Relaxed crystal structures

CaNb2O4 (Pnnm), relaxed in r2SCAN:
{"group": "Pnnm", "cell": {"a": 11.68, "b": 5.029, "c": 2.99}, "sites": [["Ca", "2a", 0, 0, 0], ["Nb", "4g", 0.2467, 0.3429, 0], ["O", "4g", 0.1428, 0.683, 0], ["O", "4g", 0.3651, 0.6691, 0]]}

AlNb3O6 (C2/m), relaxed in r2SCAN:
{"group": "C2/m", "cell": {"a": 5.071, "b": 8.774, "c": 5.156, "beta": 105.88}, "sites": [["Al", "2a", 0, 0, 0], ["Nb", "2d", 0, 0.5, 0.5], ["Nb", "4h", 0, 0.195, 0.5], ["O", "4i", 0.2078, 0, 0.7248], ["O", "8j", 0.2292, 0.1466, 0.2214]]}

LiNbO2 (Cm), no spin, relaxed in r2SCAN:
{"group": "Cm", "cell": {"a": 5.142, "b": 8.878, "c": 5.453, "beta": 108.29}, "sites": [["Li", "2a", 0, 0, 0.5], ["Li", "4b", 0.013, 0.3345, 0.5273], ["Nb", "2a", 0.4737, 0, 0.0194], ["Nb", "4b", 0.035, 0.1471, 0.0213], ["O", "2a", 0.2787, 0, 0.3118], ["O", "2a", 0.7606, 0, 0.7712], ["O", "4b", 0.2588, 0.3345, 0.2511], ["O", "4b", 0.7664, 0.329, 0.7711]]}

AlNb3O6 (P63/mcm), relaxed in PBEsol:
{"group": "P6_3/mcm", "cell": {"a": 4.993, "c": 10.004}, "sites": [["Al", "2b", 0, 0, 0], ["Nb", "6g", 0.6588, 0, 0.25], ["O", "12k", 0.3084, 0, 0.1185]]}

AlNb3O6 (R-3c), no spin, relaxed in r2SCAN:
{"group": "R-3c", "cell": {"a": 5.009, "c": 30.226}, "sites": [["Al", "6b", 0, 0, 0], ["Nb", "6a", 0, 0, 0.25], ["Nb", "12c", 0, 0, 0.0893], ["O", "36f", 0.3053, 0.0081, 0.0401]]}

NaNb2O4 (Pmm2), no spin, relaxed in r2SCAN:
{"group": "Pmm2", "cell": {"a": 5.893, "b": 6.03, "c": 5.105}, "sites": [["Nb", "1a", 0, 0, 0], ["Nb", "1c", 0.5, 0, -0.0314], ["Nb", "2e", 0.2382, 0, 0.4947], ["O", "2g", 0, 0.2037, 0.6658], ["O", "2h", 0.5, 0.2017, 0.641], ["O", "4i", 0.258, 0.2046, 0.1585], ["Na", "1b", 0, 0.5, 0.9694], ["Na", "1d", 0.5, 0.5, 0.3374]]}
